Relaxed structures: P21/m MoTe2(001) on Pm-3m SrTiO3(110)

5 cells of MoTe2(001) on 5 of SrTiO3(110), with [120] along [1-1-2]; the film is strained by +1.8% and −4.5% in the plane and +2.4% along its normal. The learned potential PET-MAD placed the film on the substrate, for up to three pairs of terminations. DFT then relaxed up to 6 Å on each side of the interface, with the rest of the substrate held and the rest of the film rigid, and the same atoms of each slab alone.

The interface (20 Mo, 105 O, 35 Sr, 40 Te and 35 Ti atoms), relaxed in r2SCAN+rVV10:
235
Lattice="-7.804 5.5182 0 -3.902 -11.0365 0 0 0 46.08" pbc="T T F"
O -9.752 -6.598 6.886
O -5.85 -6.598 6.886
O -9.752 -1.08 6.886
O -5.85 -1.08 6.886
O -1.948 -1.08 6.886
O -3.9 -8.435 7.791
O -7.802 -2.916 7.791
O -3.9 -2.917 7.791
O -7.802 2.602 7.791
O -3.9 2.602 7.791
Ti -5.852 -8.003 7.914
Ti -9.754 -2.485 7.914
Ti -5.852 -2.485 7.914
Ti -1.95 -2.485 7.914
Ti -5.852 3.033 7.914
Sr -3.9 -10.961 7.968
Sr -7.802 -5.443 7.968
Sr -3.901 -5.443 7.968
Sr -7.802 0.075 7.968
Sr -3.901 0.075 7.968
O -9.754 -4.315 9.204
O -5.852 -4.315 9.204
O -1.95 -4.316 9.204
O -5.852 1.203 9.204
O -1.95 1.203 9.204
O -5.853 -7.072 9.464
O -9.755 -1.554 9.464
O -5.853 -1.554 9.464
O -1.951 -1.554 9.464
O -5.853 3.964 9.464
Sr -7.803 -8.243 10.738
Sr -3.901 -8.243 10.738
Ti -9.753 -5.453 10.692
O -7.804 -5.535 10.7
Ti -5.851 -5.453 10.692
O -3.902 -5.535 10.7
Ti -1.949 -5.453 10.692
Sr -7.803 -2.725 10.738
Sr -3.901 -2.725 10.738
O -7.804 -0.017 10.7
O -3.902 -0.017 10.7
Ti -5.851 0.065 10.692
Ti -1.949 0.065 10.692
Sr -7.803 2.793 10.738
O -7.804 5.501 10.7
O -5.853 -6.898 12.084
O -9.755 -4.139 12.084
O -5.853 -4.139 12.084
O -1.951 -4.139 12.084
O -9.755 -1.38 12.084
O -5.853 -1.38 12.084
O -1.951 -1.38 12.084
O -5.853 1.38 12.084
O -1.951 1.38 12.084
O -5.853 4.139 12.084
Ti -5.853 -8.277 13.464
O -3.902 -8.277 13.464
Sr -7.804 -5.518 13.464
Sr -3.902 -5.518 13.464
Ti -9.755 -2.759 13.464
O -7.804 -2.759 13.464
Ti -5.853 -2.759 13.464
O -3.902 -2.759 13.464
Ti -1.951 -2.759 13.464
Sr -7.804 0 13.464
Sr -3.902 0 13.464
Sr 0 0 13.464
O -7.804 2.759 13.464
Ti -5.853 2.759 13.464
O -3.902 2.759 13.464
O -5.853 -6.898 14.843
O -9.755 -4.139 14.843
O -5.853 -4.139 14.843
O -1.951 -4.139 14.843
O -9.755 -1.38 14.843
O -5.853 -1.38 14.843
O -1.951 -1.38 14.843
O -5.853 1.38 14.843
O -1.951 1.38 14.843
O -5.853 4.139 14.843
Sr -3.902 -8.277 16.223
Ti -9.755 -5.518 16.223
O -7.804 -5.518 16.223
Ti -5.853 -5.518 16.223
O -3.902 -5.518 16.223
Ti -1.951 -5.518 16.223
Sr -7.804 -2.759 16.223
Sr -3.902 -2.759 16.223
O -7.804 0 16.223
Ti -5.853 0 16.223
O -3.902 0 16.223
Ti -1.951 0 16.223
O 0 0 16.223
Sr -7.804 2.759 16.223
Sr -3.902 2.759 16.223
O -5.853 -6.898 17.603
O -9.755 -4.139 17.603
O -5.853 -4.139 17.603
O -1.951 -4.139 17.603
O -9.755 -1.38 17.603
O -5.853 -1.38 17.603
O -1.951 -1.38 17.603
O -5.853 1.38 17.603
O -1.951 1.38 17.603
O -5.853 4.139 17.603
Ti -5.853 -8.277 18.982
O -3.902 -8.277 18.982
Sr -7.804 -5.518 18.982
Sr -3.902 -5.518 18.982
Ti -9.755 -2.759 18.982
O -7.804 -2.759 18.982
Ti -5.853 -2.759 18.982
O -3.902 -2.759 18.982
Ti -1.951 -2.759 18.982
Sr -7.804 0 18.982
Sr -3.902 0 18.982
Sr 0 0 18.982
O -7.804 2.759 18.982
Ti -5.853 2.759 18.982
O -3.902 2.759 18.982
O -9.751 -6.882 20.306
O -5.854 -6.877 20.297
O -9.753 -1.36 20.295
O -5.856 -1.358 20.294
O -1.953 -1.353 20.284
O -5.85 -9.633 20.425
O -9.754 -4.119 20.427
O -5.853 -4.117 20.428
O -1.949 -4.115 20.429
O -5.858 1.401 20.422
Sr -3.906 -8.28 21.69
O -3.9 -5.577 21.737
Sr -7.801 -2.758 21.692
Sr -3.903 -2.765 21.686
O -3.905 -0.041 21.74
Sr -7.794 2.755 21.699
Sr -3.908 2.754 21.698
O -7.803 5.465 21.747
O -7.801 -5.566 21.753
Ti -9.755 -5.489 21.755
Ti -5.844 -5.488 21.756
Ti -1.952 -5.484 21.757
O -7.806 -0.059 21.751
Ti -5.854 0.034 21.755
Ti -1.951 0.031 21.755
O -5.864 -7.144 22.928
O -9.761 -1.618 22.924
O -5.831 -1.619 22.918
O -1.956 -1.639 22.892
O -5.85 3.908 22.951
O -9.751 -4.386 23.276
O -5.827 -4.39 23.278
O -1.955 -4.381 23.278
O -5.87 1.145 23.269
O -1.958 1.13 23.27
Ti -5.844 -8.089 24.471
Sr -11.687 -5.48 24.523
Sr -7.789 -5.505 24.471
Sr -3.892 -5.486 24.544
O -7.793 -2.952 24.528
Ti -9.753 -2.579 24.451
Ti -5.852 -2.554 24.467
Ti -1.957 -2.53 24.462
Sr -7.817 0.037 24.505
Sr -3.929 0.048 24.501
Ti -5.855 2.975 24.507
O -3.901 -8.481 24.559
O -3.89 -2.933 24.605
O -7.819 2.594 24.602
O -3.907 2.576 24.598
O -9.736 -6.659 25.545
O -5.819 -6.688 25.517
O -9.763 -1.199 25.526
O -5.886 -1.151 25.507
O -1.96 -1.075 25.452
Te -7.401 -6.629 28.119
Te -8.155 -3.332 28.104
Te -1.911 -2.279 28.141
Te -8.883 0.008 28.146
Te -2.685 1.084 28.093
Te -3.798 -7.753 28.662
Te -10.841 -5.546 28.668
Te -4.576 -4.457 28.667
Te -5.355 -1.132 28.721
Te -6.147 2.156 28.665
Mo -8.41 -5.138 30.089
Mo -2.15 -4.063 30.125
Mo -9.171 -1.834 30.072
Mo -2.924 -0.743 30.076
Mo -3.718 2.584 30.067
Mo -4.969 -9.691 30.252
Mo -5.751 -6.4 30.253
Mo -6.523 -3.091 30.263
Mo -7.299 0.239 30.304
Mo -8.078 3.529 30.265
Te -10.348 -3.775 31.645
Te -5.654 3.938 31.648
Te -3.323 -6.011 31.66
Te -4.097 -2.678 31.661
Te -4.854 0.633 31.657
Te -6.003 -8.212 32.227
Te -6.767 -4.907 32.233
Te -7.555 -1.603 32.245
Te -1.302 -0.479 32.227
Te -8.325 1.731 32.268
Te -9.449 -5.314 35.278
Te -3.206 -4.211 35.278
Te -10.23 -2.003 35.278
Te -3.987 -0.9 35.278
Te -4.767 2.411 35.278
Te -5.169 -9.724 35.863
Te -5.949 -6.413 35.863
Te -6.73 -3.102 35.863
Te -7.51 0.209 35.863
Te -8.29 3.52 35.863
Mo -8.391 -6.806 37.247
Mo -2.148 -5.702 37.247
Mo -9.172 -3.495 37.247
Mo -2.928 -2.391 37.247
Mo -3.709 0.92 37.247
Mo -4.026 -7.731 37.439
Mo -11.05 -5.524 37.439
Mo -4.807 -4.42 37.439
Mo -5.587 -1.109 37.439
Mo -6.367 2.201 37.439
Te -6.466 -8.125 38.849
Te -7.247 -4.814 38.849
Te -8.027 -1.503 38.849
Te -1.784 -0.4 38.849
Te -8.808 1.808 38.849
Te -3.749 -5.911 39.406
Te -10.773 -3.703 39.406
Te -4.53 -2.6 39.406
Te -5.31 0.711 39.406
Te -6.091 4.022 39.406

The strained slab of P21/m MoTe2(001) alone (20 Mo and 40 Te atoms), relaxed in r2SCAN+rVV10:
60
Lattice="-7.804 5.5182 0 -3.902 -11.0365 0 0 0 25.6" pbc="T T F"
Te -7.309 -6.588 7.14
Te -8.089 -3.277 7.14
Te -1.846 -2.173 7.14
Te -8.87 0.034 7.14
Te -2.626 1.138 7.14
Te -3.747 -7.704 7.709
Te -10.771 -5.496 7.709
Te -4.528 -4.393 7.708
Te -5.308 -1.082 7.709
Te -6.088 2.229 7.709
Mo -7.561 -8.407 9.11
Mo -8.341 -5.096 9.11
Mo -2.099 -3.992 9.11
Mo -9.122 -1.785 9.11
Mo -2.878 -0.681 9.11
Mo -4.908 -9.654 9.29
Mo -5.689 -6.343 9.29
Mo -6.469 -3.032 9.29
Mo -7.25 0.28 9.29
Mo -8.03 3.59 9.29
Te -9.502 -7.047 10.681
Te -3.259 -5.943 10.681
Te -10.283 -3.736 10.681
Te -4.04 -2.632 10.681
Te -4.82 0.679 10.681
Te -5.932 -8.161 11.263
Te -6.713 -4.85 11.263
Te -7.493 -1.539 11.262
Te -1.25 -0.435 11.263
Te -8.273 1.772 11.263
Te -9.245 -5.238 14.284
Te -3.002 -4.134 14.284
Te -10.026 -1.927 14.284
Te -3.783 -0.823 14.284
Te -4.563 2.488 14.284
Te -4.965 -9.647 14.869
Te -5.745 -6.336 14.869
Te -6.526 -3.025 14.869
Te -7.306 0.286 14.869
Te -8.087 3.597 14.869
Mo -8.187 -6.729 16.253
Mo -8.968 -3.418 16.253
Mo -2.724 -2.315 16.253
Mo -9.748 -0.107 16.253
Mo -3.505 0.996 16.253
Mo -3.822 -7.655 16.445
Mo -10.846 -5.447 16.445
Mo -4.603 -4.344 16.445
Mo -5.383 -1.033 16.445
Mo -6.164 2.278 16.445
Te -6.262 -8.049 17.855
Te -7.043 -4.738 17.855
Te -7.823 -1.427 17.855
Te -1.58 -0.323 17.855
Te -8.604 1.884 17.855
Te -3.545 -5.834 18.412
Te -10.569 -3.627 18.412
Te -4.326 -2.523 18.412
Te -5.106 0.788 18.412
Te -5.887 4.099 18.412

The strained slab of P21/m MoTe2(001) alone (20 Mo and 40 Te atoms), relaxed in r2SCAN+rVV10:
60
Lattice="-7.804 5.5182 0 -3.902 -11.0365 0 0 0 25.6" pbc="T T F"
Te -8.883 -5.49 7.156
Te -2.639 -4.386 7.156
Te -9.663 -2.179 7.156
Te -3.42 -1.075 7.156
Te -4.2 2.236 7.156
Te -4.547 -9.924 7.732
Te -5.327 -6.613 7.732
Te -6.108 -3.302 7.732
Te -6.888 0.009 7.732
Te -7.669 3.32 7.732
Mo -9.141 -7.303 9.12
Mo -2.898 -6.2 9.12
Mo -9.921 -3.993 9.12
Mo -3.678 -2.889 9.12
Mo -4.458 0.422 9.12
Mo -6.485 -8.557 9.319
Mo -7.265 -5.247 9.319
Mo -8.045 -1.936 9.319
Mo -1.802 -0.832 9.319
Mo -8.826 1.375 9.319
Te -4.05 -8.147 10.694
Te -11.074 -5.94 10.694
Te -4.831 -4.836 10.694
Te -5.611 -1.525 10.694
Te -6.391 1.786 10.694
Te -7.535 -7.065 11.286
Te -8.316 -3.754 11.286
Te -2.073 -2.65 11.286
Te -9.096 -0.443 11.286
Te -2.853 0.661 11.286
Te -4.258 -10.002 14.274
Te -5.038 -6.691 14.274
Te -5.818 -3.38 14.274
Te -6.599 -0.069 14.274
Te -7.379 3.242 14.274
Te -8.567 -5.577 14.862
Te -2.324 -4.473 14.862
Te -9.347 -2.266 14.862
Te -3.104 -1.162 14.862
Te -3.884 2.149 14.862
Mo -3.983 -8.182 16.245
Mo -11.007 -5.975 16.245
Mo -4.764 -4.871 16.245
Mo -5.544 -1.56 16.245
Mo -6.325 1.751 16.245
Mo -6.64 -6.895 16.442
Mo -7.42 -3.584 16.442
Mo -1.177 -2.48 16.442
Mo -8.2 -0.273 16.442
Mo -1.957 0.831 16.442
Te -9.078 -7.287 17.841
Te -2.835 -6.183 17.841
Te -9.858 -3.976 17.841
Te -3.615 -2.872 17.841
Te -4.395 0.439 17.841
Te -5.579 -8.388 18.41
Te -6.36 -5.077 18.41
Te -7.14 -1.766 18.41
Te -0.897 -0.662 18.41
Te -7.92 1.545 18.41
